Relaxed structures: amorphous Ni65Zn35

A learned potential made each cell by melting and quenching, and DFT then relaxed it at 0 K.

A cell of the glass, with its volume free (Ni65Zn35), relaxed in r2SCAN:
100
Lattice="10.5415 0 0 0 10.5415 0 0 0 10.5415" pbc="T T T"
Zn 10.47 10.207 0.029
Zn 8.38 6.709 0.119
Zn 8.669 4.1 0.218
Ni 4.91 1.625 0.347
Ni 4.358 6.031 0.414
Ni 5.419 9.705 0.371
Zn 3.036 10.472 0.668
Ni 2.639 2.696 0.759
Ni 7.223 0.707 0.875
Ni 10.188 7.881 1.033
Ni 9.358 1.855 1.19
Ni 6.541 5.361 1.162
Ni 6.872 2.964 1.288
Ni 0.383 3.576 1.307
Zn 2.322 5.099 1.312
Ni 4.654 3.726 1.691
Ni 9.93 5.64 1.672
Zn 3.054 7.652 1.724
Zn 1.075 1.177 1.895
Zn 9.063 9.826 1.925
Ni 1.208 9.31 2.033
Zn 5.583 7.931 2.165
Ni 3.705 1.56 2.543
Zn 5.73 0.029 2.572
Ni 8.623 3.8 2.724
Ni 4.5 5.778 2.826
Ni 1.117 6.737 2.75
Zn 8.016 6.375 2.853
Ni 2.014 3.233 3.026
Ni 3.501 9.673 3.037
Zn 8.151 1.235 3.121
Ni 5.959 2.257 3.325
Ni 9.844 8.001 3.418
Ni 6.371 4.562 3.477
Ni 10.372 2.322 3.633
Ni 0.14 4.67 3.727
Zn 7.855 9.202 4.029
Ni 10.27 10.335 3.985
Ni 4.108 3.534 4.06
Zn 1.976 0.725 4.196
Zn 2.491 5.399 4.157
Ni 3.745 7.497 4.24
Ni 6.174 6.933 4.34
Zn 1.544 8.529 4.266
Ni 5.431 9.208 4.486
Zn 4.383 1.173 4.896
Ni 8.274 4.895 4.932
Ni 6.713 0.6 5.022
Zn 8.428 2.482 5.173
Ni 8.467 7.162 5.155
Zn 0.273 6.505 5.381
Zn 1.987 3.294 5.455
Ni 4.664 5.374 5.456
Ni 3.334 9.564 5.486
Zn 5.98 3.202 5.599
Ni 0.36 1.431 5.794
Ni 8.881 0.112 5.872
Ni 10.182 3.942 6.049
Ni 7.037 8.764 6.231
Ni 1.029 9.649 6.255
Ni 4.901 7.798 6.353
Zn 2.834 6.496 6.516
Zn 6.762 6.11 6.588
Ni 9.459 8.478 6.75
Ni 5.215 10.382 6.807
Zn 2.686 0.892 6.942
Ni 7.056 1.593 7.171
Ni 7.886 3.939 7.178
Ni 9.348 2.068 7.404
Zn 9.262 6.03 7.43
Ni 3.184 4.106 7.529
Ni 1.043 5.177 7.488
Ni 1.132 2.73 7.636
Ni 5.53 4.306 7.631
Ni 0.937 7.579 7.675
Ni 4.772 2.077 7.753
Zn 3.115 8.72 7.761
Ni 7.931 9.994 7.96
Zn 10.253 10.518 7.983
Ni 7.649 7.587 8.365
Zn 4.947 6.46 8.47
Ni 5.701 8.853 8.502
Ni 9.852 3.974 8.674
Ni 4.112 0.038 8.995
Ni 1.777 10.337 9.012
Ni 2.863 2.002 9.125
Ni 7.189 5.335 9.102
Ni 2.621 6.234 9.05
Ni 6.307 0.587 9.161
Ni 9.753 8.321 9.151
Zn 6.605 2.981 9.364
Zn 8.566 1.369 9.516
Ni 1.682 4.101 9.589
Zn 4.24 3.953 9.764
Zn 0.197 6.019 9.827
Zn 0.496 2.015 9.869
Ni 3.887 8.21 10.017
Zn 1.537 8.194 10.124
Zn 7.756 9.222 10.286
Ni 6.158 7.393 10.351

A cell of the glass, with its volume free (Ni65Zn35), relaxed in r2SCAN:
100
Lattice="10.5102 0 0 0 10.5102 0 0 0 10.5102" pbc="T T T"
Zn 9.264 6.784 0.103
Zn 7.828 0.419 0.212
Ni 10.425 0.403 0.227
Ni 4.188 2.547 0.153
Zn 5.091 6.491 0.18
Ni 6.866 8.412 0.199
Ni 0.442 4.19 0.252
Zn 2.769 5.032 0.296
Ni 4.42 9.058 0.39
Ni 1.962 9.497 0.547
Zn 1.842 2.121 0.564
Ni 8.549 4.543 0.821
Ni 3.036 7.347 1.097
Ni 6.06 4.21 1.192
Ni 10.268 8.687 1.236
Ni 3.607 0.602 1.451
Ni 7.153 6.4 1.512
Ni 0.892 6.228 1.607
Ni 5.797 1.846 1.732
Zn 6.001 10.095 1.865
Zn 10.469 2.22 2.004
Ni 7.976 2.527 1.956
Ni 5.338 7.796 2.221
Zn 3.991 3.394 2.305
Ni 1.758 4.047 2.319
Ni 1.037 0.022 2.438
Zn 8.977 0.223 2.445
Ni 7.864 8.629 2.39
Ni 10.01 4.444 2.65
Zn 9.277 6.697 2.687
Ni 1.603 8.23 2.742
Zn 5.227 5.528 2.989
Ni 3.644 9.286 3.036
Ni 2.319 1.854 3.09
Ni 7.594 4.649 3.131
Zn 2.732 6.136 3.312
Ni 10.066 8.808 3.575
Zn 4.568 1.006 3.804
Ni 5.842 3.206 3.773
Ni 7.115 1.076 3.933
Zn 9.147 2.583 4.078
Zn 7.083 7.02 4.066
Ni 6.005 9.259 4.051
Ni 0.538 6.768 4.418
Ni 10.122 0.41 4.542
Ni 4.635 7.311 4.54
Ni 1.073 4.472 4.566
Ni 2.028 10.472 4.7
Zn 3.416 3.445 4.823
Zn 9.162 5.118 4.823
Ni 8.245 9.393 4.823
Ni 2.464 8.13 5.018
Zn 1.057 2.173 5.064
Zn 5.656 5.181 5.497
Ni 4.216 9.776 5.458
Zn 7.411 3.174 5.63
Zn 2.637 5.842 5.929
Zn 8.925 7.329 5.923
Zn 0.355 8.906 5.908
Ni 5.22 2.053 5.99
Zn 6.535 10.443 6.094
Ni 8.618 1.156 6.227
Ni 6.457 7.993 6.243
Ni 9.858 3.366 6.351
Ni 0.172 5.649 6.608
Zn 2.881 1.586 6.803
Ni 1.666 3.736 6.826
Ni 0.417 0.68 6.877
Zn 4.069 7.778 6.875
Ni 8.022 5.316 7.013
Ni 2.404 9.745 7.031
Ni 3.955 4.194 7.171
Ni 8.844 9.383 7.199
Ni 1.681 7.458 7.468
Zn 6.239 3.747 7.641
Ni 5.626 6.062 7.76
Zn 4.721 10.269 7.816
Ni 6.78 1.363 7.957
Ni 8.443 2.943 8.105
Ni 9.991 7.254 8.236
Zn 7.615 7.443 8.336
Ni 4.598 2.158 8.409
Ni 9.179 0.729 8.618
Zn 0.414 2.505 8.599
Ni 1.33 5.335 8.65
Ni 7.018 9.741 8.676
Ni 3.453 6.305 8.788
Zn 0.662 9.525 8.76
Zn 9.546 4.871 8.88
Ni 5.316 8.123 8.886
Ni 2.605 3.314 9.022
Ni 3.001 8.659 9.077
Zn 2.895 0.605 9.409
Ni 4.822 4.419 9.454
Zn 7.108 5.292 9.592
Ni 9.046 9.031 9.712
Zn 6.742 2.679 10.037
Ni 1.193 7.333 10.001
Ni 5.44 0.546 10.07
Ni 9.221 2.501 10.335

A cell of the glass, with its volume free (Ni65Zn35), relaxed in r2SCAN:
100
Lattice="10.5093 0 0 0 10.5093 0 0 0 10.5093" pbc="T T T"
Zn 10.252 2.527 0.139
Zn 5.576 3.238 0.286
Zn 8.691 0.525 0.361
Zn 4.154 1.28 0.369
Ni 3.773 7.721 0.389
Zn 0.816 0.097 0.615
Ni 7.884 2.883 0.601
Zn 9.549 4.893 0.821
Zn 4.759 5.544 0.797
Ni 2.328 5.94 0.87
Ni 6.661 7.212 0.983
Ni 6.395 0.742 1.311
Zn 0.948 8.268 1.348
Ni 3.09 9.771 1.328
Ni 1.442 3.791 1.53
Ni 2.254 1.614 1.623
Zn 9.065 7.246 1.637
Zn 5.432 9.102 1.729
Ni 3.976 3.236 2.049
Ni 8.042 9.321 1.968
Zn 7.068 5.087 2.221
Ni 0.594 6.009 2.334
Ni 6.367 2.789 2.587
Ni 8.267 1.343 2.654
Ni 8.943 3.593 2.689
Ni 4.742 6.984 2.675
Zn 0.199 1.829 2.756
Ni 2.479 7.59 2.877
Zn 4.347 1.003 3.105
Ni 1.601 10.243 3.136
Zn 2.984 5.058 3.264
Ni 7.009 7.228 3.303
Ni 10.508 8.019 3.557
Ni 0.563 4.085 3.717
Ni 9.18 5.917 3.718
Zn 6.683 10.096 3.665
Ni 4.06 9.194 3.783
Zn 9.55 10.252 3.833
Ni 2.494 2.51 3.853
Ni 4.834 3.295 4.272
Ni 7.43 4.107 4.461
Zn 5.483 5.57 4.534
Ni 9.44 2.511 4.732
Ni 1.351 6.138 4.696
Ni 8.448 8.294 4.675
Ni 3.642 7.014 4.843
Zn 7.001 1.864 4.86
Zn 1.721 8.706 4.989
Ni 2.982 0.382 5.236
Zn 0.76 0.993 5.291
Zn 5.995 8.138 5.331
Ni 5.287 0.22 5.461
Ni 9.824 4.661 5.624
Zn 7.719 6.083 5.679
Ni 1.392 3.282 5.801
Ni 3.391 4.84 5.843
Ni 10.136 7.129 5.866
Ni 7.583 10.095 5.944
Ni 3.919 8.912 6.192
Ni 10 9.498 6.201
Zn 3.955 2.399 6.257
Ni 5.783 4.065 6.492
Zn 9.123 1.235 6.67
Ni 8.149 3.485 6.824
Ni 2.266 7.279 6.852
Ni 4.838 6.558 6.993
Ni 6.405 1.541 7.137
Zn 1.138 5.309 7.054
Ni 8.046 7.917 7.131
Zn 1.72 9.645 7.343
Ni 2.036 1.489 7.426
Ni 4.189 0.307 7.628
Zn 6.077 9.336 7.718
Zn 9.432 5.867 7.763
Zn 0.102 2.992 7.865
Ni 7.043 5.552 7.927
Ni 2.67 3.793 7.968
Ni 10.409 8.063 8.103
Zn 8.589 9.909 8.312
Zn 3.714 8.369 8.461
Ni 4.386 2.399 8.726
Ni 6.684 3.319 8.702
Ni 0.188 0.469 8.827
Ni 8.566 1.878 8.846
Ni 4.851 4.823 8.767
Zn 2.708 6.135 9.018
Ni 8.869 4.164 9.192
Zn 5.751 7.181 9.254
Ni 2.68 0.065 9.42
Zn 6.384 0.976 9.426
Zn 8.322 7.107 9.565
Ni 1.649 8.509 9.635
Ni 1.881 2.203 9.706
Ni 0.944 4.487 9.662
Ni 4.88 9.706 9.965
Ni 0.181 6.668 10.116
Ni 7.177 9.195 10.207
Ni 6.975 5.145 10.29
Ni 9.733 8.954 10.281
Ni 3.226 3.948 10.363
